Relaxed structures from a DFT study of these cases:
- the reaction Ni* + THF(g) → Ni(THF)* at a top Ni atom (originally bonded to 5 Cl) on NiCl2(10-14)
- the reaction Ni(THF)* + 2 Cl* → Ni vacancy + NiCl2(THF)(g) at a top Ni atom (originally bonded to 5 Cl) on NiCl2(10-14)
- the reaction Ni* + 2 Cl* → Ni vacancy + NiCl2(g) at a top Ni atom (originally bonded to 5 Cl) on NiCl2(10-14)
- the reaction Ni* + 2 Cl* + THF(g) → Ni vacancy + NiCl2(THF)(g) at a top Ni atom (originally bonded to 5 Cl) on NiCl2(10-14)
- the etch reaction NiCl2(s) + THF(g) → NiCl2(THF)(g) of bulk NiCl2 (R-3m)
- a top Ni atom (originally bonded to 5 Cl) carrying 1 THF on NiCl2(10-14)

They can include metastable forms and reference structures, such as a clean host or a free molecule. Learned potentials proposed many of the starting structures, and made any amorphous part.

A slab (C4Cl48H8Ni24O, net moment 48 μB), relaxed in r2SCAN+rVV10 with the first 18 atoms held:
85
Lattice="12.4831 0 0 -4.6805 11.5724 0 0 0 27.5" pbc="T T F"
Cl 9.55 1.821 6
Cl 6.689 3.749 6
Cl 3.828 5.678 6
Cl 0.968 7.607 6
Cl -1.893 9.536 6
Cl 7.73 11.464 6
Cl 4.924 1.132 6.312
Cl 2.064 3.06 6.312
Cl -0.797 4.989 6.312
Cl 8.825 6.918 6.312
Cl 5.965 8.847 6.312
Cl 3.104 10.775 6.312
Ni 7.295 1.563 6.384
Ni 4.435 3.492 6.384
Ni 1.574 5.42 6.384
Ni -1.287 7.349 6.384
Ni 8.336 9.278 6.384
Ni 5.475 11.207 6.384
Cl 2.522 0.641 8.748
Ni 4.87 1.046 8.718
Cl 7.226 1.458 8.703
Ni 2.001 2.97 8.717
Cl 4.362 3.384 8.7
Ni -0.858 4.899 8.725
Cl 1.502 5.311 8.7
Ni 8.765 6.825 8.718
Cl -1.361 7.24 8.701
Ni 5.906 8.761 8.718
Cl 8.262 9.17 8.7
Ni 3.048 10.691 8.721
Cl 5.403 11.103 8.703
Cl -0.352 2.572 8.761
Cl 9.278 4.494 8.769
Cl 6.413 6.431 8.752
Cl 3.557 8.36 8.756
Cl 0.699 10.288 8.755
Cl 0.132 0.159 11.148
Ni 2.48 0.578 11.136
Cl 4.825 0.977 11.11
Cl 1.969 2.902 11.1
Cl -0.892 4.843 11.116
Ni 6.368 6.367 11.142
Cl 8.714 6.771 11.102
Ni 3.511 8.297 11.145
Cl 5.859 8.693 11.11
Ni 0.657 10.224 11.144
Cl 3.001 10.622 11.112
Ni -0.396 2.506 11.153
Cl 6.861 4.035 11.167
Ni 9.234 4.433 11.163
Cl 4.005 5.957 11.17
Cl 1.152 7.88 11.173
Cl -1.698 9.806 11.169
Cl 9.745 2.114 11.273
Ni 0.059 0.056 13.456
Cl -0.359 2.417 13.541
Ni 6.799 3.926 13.481
Cl 9.15 4.437 13.548
Ni 3.941 5.853 13.486
Ni 1.088 7.783 13.488
Ni -1.764 9.704 13.484
Cl 2.433 0.483 13.557
Cl 6.296 6.291 13.56
Cl 3.452 8.213 13.563
Cl 0.601 10.137 13.563
Ni 9.71 2.069 13.717
Cl 5.617 11.356 13.797
Cl 7.388 1.753 13.86
Cl 4.537 3.671 13.882
Cl 1.686 5.596 13.899
Cl -1.163 7.518 13.898
Cl 8.468 9.445 13.878
H -1.369 3.962 15.58
O 9.798 2.384 15.761
H 9.228 0.457 16.193
H 11.621 0.364 16.416
C 10.731 3.315 16.365
H 0.233 2.432 16.482
C 9.707 1.29 16.701
C 11.146 1.046 17.124
C -0.692 2.449 17.056
H 10.165 3.916 17.082
H 9.084 1.625 17.537
H -0.464 2.842 18.047
H 11.21 0.597 18.115

A slab (C4Cl48H8Ni24O, net moment 48 μB), relaxed in r2SCAN+rVV10 with the first 18 atoms held:
85
Lattice="12.4831 0 0 -4.6805 11.5724 0 0 0 27.5" pbc="T T F"
Cl 9.55 1.821 6
Cl 6.689 3.749 6
Cl 3.828 5.678 6
Cl 0.968 7.607 6
Cl -1.893 9.536 6
Cl 7.73 11.464 6
Cl 4.924 1.132 6.312
Cl 2.064 3.06 6.312
Cl -0.797 4.989 6.312
Cl 8.825 6.918 6.312
Cl 5.965 8.847 6.312
Cl 3.104 10.775 6.312
Ni 7.295 1.563 6.384
Ni 4.435 3.492 6.384
Ni 1.574 5.42 6.384
Ni -1.287 7.349 6.384
Ni 8.336 9.278 6.384
Ni 5.475 11.207 6.384
Cl 2.515 0.638 8.748
Ni 4.865 1.042 8.718
Cl 7.224 1.454 8.702
Ni 1.996 2.965 8.718
Cl 4.358 3.38 8.7
Ni -0.862 4.894 8.726
Cl 1.496 5.306 8.701
Ni 8.762 6.82 8.719
Cl -1.362 7.235 8.701
Ni 5.903 8.756 8.718
Cl 8.261 9.164 8.7
Ni 3.045 10.688 8.72
Cl 5.402 11.099 8.702
Cl -0.357 2.568 8.761
Cl 9.275 4.491 8.763
Cl 6.409 6.427 8.75
Cl 3.552 8.358 8.753
Cl 0.695 10.284 8.754
Ni 2.473 0.574 11.137
Cl 4.822 0.974 11.108
Cl 1.964 2.901 11.101
Cl -0.902 4.834 11.119
Ni 6.366 6.365 11.138
Cl 8.714 6.766 11.103
Ni 3.509 8.296 11.14
Cl 5.855 8.692 11.108
Ni 0.654 10.222 11.14
Cl 3.001 10.62 11.111
Cl 0.123 0.16 11.156
Ni -0.397 2.502 11.159
Cl 6.867 4.028 11.161
Ni 9.23 4.427 11.162
Cl 4.003 5.954 11.167
Cl 1.153 7.878 11.171
Cl -1.704 9.802 11.166
Cl 9.739 2.105 11.275
Ni 0.055 0.05 13.468
Cl -0.362 2.416 13.546
Ni 6.789 3.927 13.472
Ni 3.932 5.849 13.481
Ni 1.083 7.777 13.485
Ni -1.774 9.7 13.48
Cl 2.428 0.477 13.555
Cl 9.143 4.425 13.554
Cl 6.294 6.287 13.555
Cl 3.447 8.207 13.561
Cl 0.597 10.133 13.557
Ni 9.705 2.053 13.708
Cl 5.618 11.348 13.821
Cl 7.377 1.754 13.862
Cl 4.53 3.667 13.875
Cl 1.678 5.591 13.899
Cl -1.166 7.514 13.894
Cl 8.462 9.433 13.88
O 9.942 2.251 15.73
H -1.288 3.878 15.738
H 9.413 0.396 16.401
C 10.47 3.413 16.403
H 9.654 4.118 16.604
C 9.291 1.426 16.728
H 8.227 1.675 16.744
H -0.479 2.352 17.445
C 11.044 2.82 17.671
C 9.994 1.763 18.053
H -1.284 3.566 18.45
H 10.449 0.882 18.504
H 9.278 2.171 18.767

A slab (C4Cl48H8Ni24O, net moment 48 μB), relaxed in r2SCAN+rVV10 with the first 18 atoms held:
85
Lattice="12.4831 0 0 -4.6805 11.5724 0 0 0 27.5" pbc="T T F"
Cl 9.55 1.821 6
Cl 6.689 3.749 6
Cl 3.828 5.678 6
Cl 0.968 7.607 6
Cl -1.893 9.536 6
Cl 7.73 11.464 6
Cl 4.924 1.132 6.312
Cl 2.064 3.06 6.312
Cl -0.797 4.989 6.312
Cl 8.825 6.918 6.312
Cl 5.965 8.847 6.312
Cl 3.104 10.775 6.312
Ni 7.295 1.563 6.384
Ni 4.435 3.492 6.384
Ni 1.574 5.42 6.384
Ni -1.287 7.349 6.384
Ni 8.336 9.278 6.384
Ni 5.475 11.207 6.384
Cl 2.517 0.641 8.748
Ni 4.869 1.046 8.717
Cl 7.228 1.459 8.704
Ni 2 2.97 8.715
Cl 4.36 3.384 8.7
Ni -0.859 4.9 8.724
Cl 1.501 5.312 8.702
Ni 8.766 6.826 8.718
Cl -1.356 7.242 8.701
Ni 5.907 8.763 8.718
Cl 8.262 9.172 8.701
Ni 3.048 10.692 8.718
Cl 5.405 11.099 8.704
Cl -0.352 2.573 8.76
Cl 9.279 4.495 8.764
Cl 6.412 6.434 8.75
Cl 3.556 8.362 8.754
Cl 0.698 10.288 8.756
Ni 2.477 0.577 11.135
Cl 4.822 0.978 11.108
Cl 1.965 2.903 11.1
Cl -0.896 4.838 11.115
Ni 6.37 6.367 11.139
Cl 8.715 6.771 11.1
Ni 3.511 8.299 11.142
Cl 5.858 8.695 11.111
Ni 0.655 10.223 11.142
Cl 3.002 10.621 11.109
Cl 0.128 0.161 11.151
Ni -0.398 2.504 11.153
Cl 6.863 4.034 11.157
Ni 9.232 4.431 11.161
Cl 4.005 5.958 11.166
Cl 1.154 7.879 11.17
Cl -1.701 9.804 11.167
Cl 9.742 2.107 11.265
Ni 0.062 0.055 13.462
Cl -0.367 2.417 13.544
Ni 6.794 3.924 13.47
Cl 9.146 4.425 13.548
Ni 3.939 5.852 13.483
Ni 1.085 7.783 13.486
Ni -1.768 9.704 13.481
Cl 2.432 0.483 13.555
Cl 6.296 6.289 13.554
Cl 3.45 8.212 13.558
Cl 0.602 10.136 13.557
Ni 9.696 2.057 13.702
Cl 7.369 1.74 13.818
Cl 5.623 11.353 13.816
Cl 4.534 3.67 13.875
Cl 1.684 5.597 13.89
Cl -1.165 7.516 13.89
Cl 8.464 9.443 13.886
O 9.729 2.348 15.744
H -1.325 3.832 15.676
H 8.971 0.477 16.123
C 10.692 3.189 16.419
H 0.043 2.043 16.506
H 11.26 0.103 16.717
C 9.452 1.279 16.676
C -0.841 2.22 17.119
H 10.138 3.806 17.134
C 10.809 0.923 17.275
H 8.761 1.675 17.428
H -0.508 2.621 18.076
H 10.712 0.611 18.315

A molecule (C4Cl2H8NiO, net moment 2 μB), relaxed in r2SCAN+rVV10:
16
C4Cl2H8NiO
Ni -2.04 -1.786 0.394
Cl -1.212 -3.567 -0.368
Cl -3.573 -0.572 1.182
O -0.539 -0.515 0.222
C 0.767 -0.862 -0.326
C 1.594 0.389 -0.123
C 0.558 1.494 -0.33
C -0.663 0.934 0.373
H 1.12 -1.741 0.207
H 0.638 -1.112 -1.381
H 1.992 0.423 0.894
H 2.428 0.446 -0.822
H 0.862 2.453 0.088
H 0.357 1.63 -1.394
H -0.672 1.151 1.443
H -1.616 1.233 -0.059

A molecule (C4Cl2H8NiO), relaxed in r2SCAN+rVV10:
16
C4Cl2H8NiO
Ni -0.539 0.6 -2.464
Cl -1.878 -0.905 -3.024
Cl 0.726 2.242 -2.714
O -0.41 0.268 -0.673
C 0.341 1.133 0.241
C 0.178 0.418 1.558
C 0.358 -1.047 1.149
C -0.33 -1.133 -0.205
H 1.379 1.18 -0.092
H -0.113 2.118 0.168
H -0.821 0.592 1.963
H 0.915 0.743 2.291
H -0.08 -1.743 1.863
H 1.42 -1.28 1.053
H 0.216 -1.708 -0.948
H -1.361 -1.479 -0.166
